Relaxed structures from a DFT study of one Rh atom on free-standing monolayer 1T-HfS2 with one S vacancy in the upper face

They can include metastable forms and reference structures, such as a clean host or a free molecule. Learned potentials proposed many of the starting structures, and made any amorphous part.

A slab (Hf16RhS31, net moment 3 μB), relaxed in r2SCAN+rVV10:
48
Lattice="14.5334 0 0 -7.2667 12.5863 0 0 0 17" pbc="T T F"
S 0.059 2.202 6.875
S 5.411 11.408 6.922
S 10.77 2.204 7.021
S 3.648 2.144 7.146
S 1.855 5.283 7.125
S -5.455 11.535 7.109
S 1.756 11.553 7.109
S 7.227 2.154 7.199
S -1.866 5.263 7.18
S 5.487 5.292 7.226
S -3.68 8.396 7.232
S -0.034 8.397 7.18
S 3.633 8.358 7.155
S 7.268 8.408 7.227
S -1.857 11.564 7.175
S 9.082 5.275 7.269
Hf 12.719 1.022 8.086
Hf 1.69 1.066 8.503
Hf 0.015 4.207 8.479
Hf 3.59 10.506 8.508
Hf 7.213 10.589 8.532
Hf 5.404 1.084 8.607
Hf 9.074 1.053 8.554
Hf 3.625 4.196 8.586
Hf 10.892 4.177 8.633
Hf -1.833 7.361 8.634
Hf 1.811 7.357 8.609
Hf -3.674 10.537 8.621
Hf -0.041 10.513 8.594
Hf 7.251 4.212 8.692
Hf 5.436 7.374 8.661
Hf 9.063 7.382 8.71
S 10.999 0.045 9.833
S 12.874 2.871 9.89
S 7.265 0.02 10.018
S 3.535 0.055 10.011
Rh -0.24 0.445 9.998
S 1.782 3.169 9.98
S -0.008 6.253 10.002
S -1.84 9.469 10.05
S 1.817 9.479 9.998
S 5.427 9.557 10.009
S 9.116 3.115 10.067
S 5.417 3.159 10.08
S -3.618 6.265 10.089
S 3.604 6.317 10.059
S 7.241 6.323 10.125
S 9 9.554 10.058

A slab (Hf16RhS31, net moment 3 μB), relaxed in r2SCAN+rVV10:
48
Lattice="14.5334 0 0 -7.2667 12.5863 0 0 0 17" pbc="T T F"
Rh 5.396 9.353 6.703
S 7.397 8.198 7.149
S 3.785 2.188 7.21
S 10.733 2.195 7.189
S 5.464 5.221 7.343
S 3.465 8.29 7.261
S 1.783 11.546 7.311
S 5.538 11.629 7.265
S 0.015 2.055 7.387
S 7.26 2.118 7.37
S -1.831 5.244 7.393
S 1.807 5.223 7.382
S 9.087 5.208 7.378
S -3.612 8.383 7.376
S -0.036 8.372 7.366
S -1.825 11.546 7.364
S -5.521 11.586 7.409
Hf 2.083 1.219 8.517
Hf 12.439 1.183 8.455
Hf 7.235 10.195 8.519
Hf 3.695 10.462 8.643
Hf 5.428 7.371 8.684
Hf 5.519 1.044 8.824
Hf 9.015 1.022 8.8
Hf 0.007 4.212 8.813
Hf 3.67 4.295 8.832
Hf -1.818 7.35 8.821
Hf 9.073 7.309 8.814
Hf 1.834 7.374 8.819
Hf -3.631 10.477 8.792
Hf 0.017 10.464 8.764
Hf 7.265 4.213 8.856
Hf 10.865 4.264 8.859
S 10.981 0.018 10.088
S 12.708 3.013 10.144
S 3.562 0.051 10.157
S 1.835 3.066 10.173
S 7.226 6.322 10.222
S -1.829 9.465 10.243
S 1.856 9.482 10.193
S 5.493 9.495 10.195
S 9.003 9.464 10.155
S 5.441 3.146 10.253
S 9.08 3.119 10.251
S -0.006 6.274 10.255
S 3.658 6.332 10.255
S 10.887 6.294 10.297
S 0.007 12.567 10.273

A slab (Hf16RhS31, net moment 3 μB), relaxed in r2SCAN+rVV10:
48
Lattice="14.5334 0 0 -7.2667 12.5863 0 0 0 17" pbc="T T F"
S -0.004 2.166 6.955
S -5.392 11.506 6.95
S 5.388 11.509 6.953
S 3.672 2.123 7.1
S 10.86 2.121 7.104
S -1.847 5.253 7.131
S 1.842 5.253 7.13
S 7.265 8.342 7.096
S -3.643 8.365 7.13
S -0.002 8.393 7.149
S 3.639 8.365 7.13
S -1.8 11.559 7.131
S 1.795 11.56 7.131
S 7.265 2.11 7.189
S 5.458 5.239 7.188
S 9.072 5.239 7.188
Hf 1.757 1.018 8.373
Hf 12.774 1.017 8.382
Hf 7.265 10.554 8.366
Hf 0 4.195 8.506
Hf -3.641 10.491 8.507
Hf 3.637 10.493 8.507
Hf 5.43 1.05 8.592
Hf 9.097 1.051 8.593
Hf 3.625 4.182 8.592
Hf 7.265 4.194 8.642
Hf 10.906 4.181 8.592
Hf -1.823 7.342 8.582
Hf 1.818 7.344 8.582
Hf 5.457 7.356 8.59
Hf 9.071 7.355 8.59
Hf -0.003 10.494 8.583
S 3.53 0.004 9.94
S 10.998 0.003 9.943
S 1.766 3.059 9.94
S 12.763 3.061 9.943
S 5.502 9.527 9.937
S 9.026 9.527 9.937
Rh -7.262 12.575 9.947
S 5.425 3.135 10.049
S 9.103 3.135 10.05
S -3.633 6.297 10.023
S -0.002 6.266 9.989
S 3.628 6.297 10.022
S 7.264 6.321 10.047
S -1.845 9.456 9.989
S 1.84 9.456 9.989
S -0.003 12.584 10.024

A slab (Hf16RhS31, net moment 3 μB), relaxed in r2SCAN+rVV10:
48
Lattice="14.5334 0 0 -7.2667 12.5863 0 0 0 17" pbc="T T F"
Rh 14.531 0.001 6.916
S -0.002 2.296 6.948
S -5.282 11.441 6.947
S 5.277 11.441 6.947
S 3.779 2.184 6.966
S 10.75 2.184 6.966
S 7.265 8.221 6.966
S 7.264 2.119 7.162
S 5.465 5.235 7.161
S 9.064 5.235 7.162
S -1.845 5.293 7.165
S 1.841 5.293 7.165
S -3.607 8.345 7.165
S 3.602 8.345 7.165
S -0.002 8.392 7.199
S -1.764 11.538 7.165
S 1.76 11.538 7.165
Hf 2.018 1.168 8.227
Hf 12.511 1.168 8.228
Hf 7.264 10.254 8.227
Hf -0.001 4.176 8.532
Hf -3.654 10.5 8.53
Hf 3.65 10.501 8.53
Hf 5.496 1.033 8.594
Hf 9.033 1.034 8.593
Hf 3.642 4.246 8.593
Hf 10.889 4.246 8.593
Hf 5.41 7.309 8.592
Hf 9.118 7.309 8.593
Hf -1.808 7.35 8.646
Hf 1.803 7.35 8.646
Hf -0.002 10.476 8.645
Hf 7.265 4.195 8.659
S 3.523 0.057 9.9
S 11.006 0.057 9.9
S 1.81 3.026 9.901
S 12.72 3.026 9.9
S 5.55 9.506 9.9
S 8.978 9.507 9.899
S 5.429 3.137 10.032
S 9.1 3.137 10.032
S -0.002 6.244 10.049
S 7.264 6.316 10.032
S -1.863 9.466 10.049
S 1.858 9.466 10.049
S 7.264 0.024 10.084
S 3.652 6.283 10.083
S 10.877 6.282 10.083
